Relaxed structures from a DFT study of interstitial H in GaP (F-43m)

They can include metastable forms, forms that only their symmetry keeps from distorting, and reference structures, such as a clean host or a free molecule. Many lattices were held, and may come from another functional. Learned potentials proposed many of the starting structures, and made any amorphous part.

A supercell with the defect (108 Ga, 1 H and 108 P atoms, net moment 1 μB), relaxed in HSE06:
217
Lattice="0 0 16.3558 0 16.3559 0 -16.3559 0 0" pbc="T T T"
Ga -10.902 0.001 -0.001
Ga -5.456 -0.001 0
Ga -13.635 2.721 0.005
Ga -8.179 2.727 -0.001
Ga -10.906 5.449 0.001
Ga -5.453 5.455 0
Ga 0 5.453 0
Ga -13.629 8.177 0
Ga -8.184 8.172 -0.001
Ga -10.901 10.903 0
Ga -5.467 10.889 -0.001
Ga 0 10.9 0.001
Ga -0.013 16.34 0.016
P -4.103 12.25 1.347
P -14.999 1.357 1.371
P -9.54 1.364 1.363
P -4.104 1.389 1.353
P -12.268 4.088 1.364
P -6.821 4.096 1.362
P -1.363 4.093 1.363
P -14.992 6.816 1.363
P -9.545 6.811 1.362
P -4.089 6.816 1.363
P -12.261 9.535 1.362
P -6.825 9.531 1.363
P -1.363 9.539 1.362
P -14.967 12.253 1.353
P -9.54 12.267 1.363
P -12.263 14.993 1.363
P -6.816 14.993 1.362
P -1.534 14.822 1.533
H -2.412 13.957 2.395
Ga -13.619 0.007 2.725
Ga -8.177 0.002 2.727
Ga -16.35 2.737 2.726
Ga -10.901 2.73 2.726
Ga -5.464 2.738 2.731
Ga -13.626 5.455 2.726
Ga -8.18 5.456 2.728
Ga -2.727 5.454 2.727
Ga -16.353 8.178 2.728
Ga -10.9 8.176 2.728
Ga -5.451 8.18 2.727
Ga -13.618 10.893 2.73
Ga -8.175 10.905 2.727
Ga -2.72 10.912 2.722
Ga -10.901 13.629 2.727
Ga -5.442 13.636 2.721
Ga -2.769 0.078 2.769
Ga -16.279 13.589 2.768
P -12.261 1.367 4.091
P -6.819 1.366 4.093
P -1.353 1.389 4.103
P -14.989 4.095 4.091
P -9.541 4.092 4.09
P -4.09 4.093 4.091
P -12.264 6.816 4.09
P -6.814 6.816 4.089
P -1.363 6.816 4.089
P -14.989 9.537 4.093
P -9.539 9.542 4.089
P -4.085 9.545 4.085
P -12.263 12.266 4.09
P -6.809 12.271 4.085
P -1.345 12.252 4.105
P -14.966 15.004 4.103
P -9.54 14.993 4.089
P -4.102 15.008 4.106
Ga -5.449 10.907 5.448
Ga -2.719 13.634 5.445
Ga -10.901 0 5.453
Ga -5.466 0 5.467
Ga 0 0 5.454
Ga -13.628 2.728 5.452
Ga -8.181 2.728 5.454
Ga -2.729 2.738 5.464
Ga -10.903 5.452 5.454
Ga -5.454 5.454 5.454
Ga 0.001 5.455 5.453
Ga -13.627 8.175 5.454
Ga -8.177 8.179 5.452
Ga -2.727 8.18 5.451
Ga -10.902 10.902 5.454
Ga 0.001 10.889 5.467
Ga -13.618 13.627 5.463
Ga -8.176 13.629 5.45
P -14.992 1.364 6.815
P -9.542 1.364 6.817
P -4.093 1.366 6.818
P -12.266 4.09 6.816
P -6.816 4.09 6.816
P -1.362 4.096 6.821
P -14.992 6.814 6.817
P -9.54 6.816 6.815
P -4.09 6.817 6.814
P -12.266 9.54 6.816
P -6.812 9.543 6.812
P -1.364 9.531 6.824
P -14.99 12.264 6.819
P -9.539 12.267 6.814
P -4.086 12.271 6.81
P -12.261 14.994 6.821
P -6.825 14.992 6.824
P -1.362 14.995 6.816
Ga -13.629 0.001 8.179
Ga -8.183 0.001 8.184
Ga -2.727 0.002 8.177
Ga -10.905 2.726 8.18
Ga -5.454 2.728 8.18
Ga 0.001 2.727 8.179
Ga -13.63 5.45 8.18
Ga -8.179 5.452 8.179
Ga -2.727 5.456 8.18
Ga -10.903 8.177 8.179
Ga -5.453 8.179 8.176
Ga 0.001 8.172 8.184
Ga -13.628 10.902 8.18
Ga -8.177 10.903 8.176
Ga -2.727 10.905 8.176
Ga -16.354 13.63 8.177
Ga -10.9 13.628 8.179
Ga -5.451 13.63 8.176
P -12.268 1.363 9.543
P -6.817 1.364 9.542
P -1.363 1.364 9.54
P -14.993 4.088 9.543
P -9.542 4.089 9.542
P -4.09 4.092 9.54
P -12.267 6.814 9.542
P -6.815 6.816 9.54
P -1.363 6.811 9.544
P -14.992 9.538 9.542
P -9.54 9.541 9.54
P -4.09 9.541 9.539
P -12.264 12.266 9.54
P -6.814 12.266 9.539
P -1.363 12.267 9.539
P -14.992 14.993 9.54
P -9.545 14.993 9.544
P -4.089 14.993 9.539
Ga -10.906 0 10.906
Ga -5.453 0 10.901
Ga 0 0.001 10.902
Ga -13.632 2.724 10.908
Ga -8.18 2.726 10.905
Ga -2.726 2.729 10.901
Ga 0 5.449 10.907
Ga -10.905 5.45 10.905
Ga -5.454 5.452 10.903
Ga -13.63 8.176 10.905
Ga -8.179 8.177 10.903
Ga -2.727 8.176 10.899
Ga -10.904 10.902 10.903
Ga -5.454 10.902 10.901
Ga 0 10.902 10.901
Ga -13.627 13.63 10.901
Ga -8.18 13.628 10.899
Ga -2.727 13.629 10.901
P -14.996 1.36 12.271
P -9.544 1.363 12.268
P -4.091 1.367 12.261
P -12.269 4.087 12.269
P -6.816 4.09 12.266
P -1.364 4.087 12.268
P -14.993 6.812 12.268
P -9.542 6.814 12.267
P -4.09 6.815 12.264
P -12.267 9.539 12.266
P -6.816 9.54 12.266
P -1.362 9.535 12.26
P -14.989 12.265 12.261
P -9.541 12.266 12.264
P -4.091 12.265 12.263
P -12.268 14.992 12.268
P -6.821 14.994 12.26
P -1.363 14.993 12.263
Ga -8.179 0.001 13.629
Ga -2.726 0.005 13.619
Ga -10.908 2.724 13.632
Ga -5.452 2.727 13.628
Ga -0.004 2.721 13.635
Ga -13.632 5.448 13.632
Ga -8.18 5.45 13.63
Ga -2.726 5.454 13.626
Ga -10.905 8.176 13.63
Ga -5.454 8.175 13.627
Ga 0.001 8.176 13.629
Ga -13.628 10.903 13.628
Ga -8.181 10.902 13.627
Ga -2.73 10.891 13.617
Ga -16.35 13.63 13.618
Ga -10.901 13.63 13.626
Ga -5.465 13.626 13.617
Ga -13.634 16.351 13.634
P -12.271 1.36 14.996
P -6.815 1.364 14.991
P -1.37 1.356 14.999
P -14.996 4.085 14.996
P -9.544 4.088 14.993
P -4.091 4.094 14.989
P -12.268 6.812 14.993
P -6.817 6.814 14.991
P -1.363 6.815 14.992
P -14.992 9.54 14.992
P -9.542 9.538 14.991
P -4.093 9.537 14.989
P -12.261 12.265 14.989
P -6.819 12.263 14.99
P -1.353 12.251 14.967
P -14.999 14.985 14.998
P -9.541 14.993 14.992
P -4.105 15.002 14.967
Ga -2.725 2.736 16.349
Ga -13.619 13.631 16.349
Ga -2.769 13.586 16.276
Ga -2.727 8.178 16.353
Ga -8.178 13.629 16.353
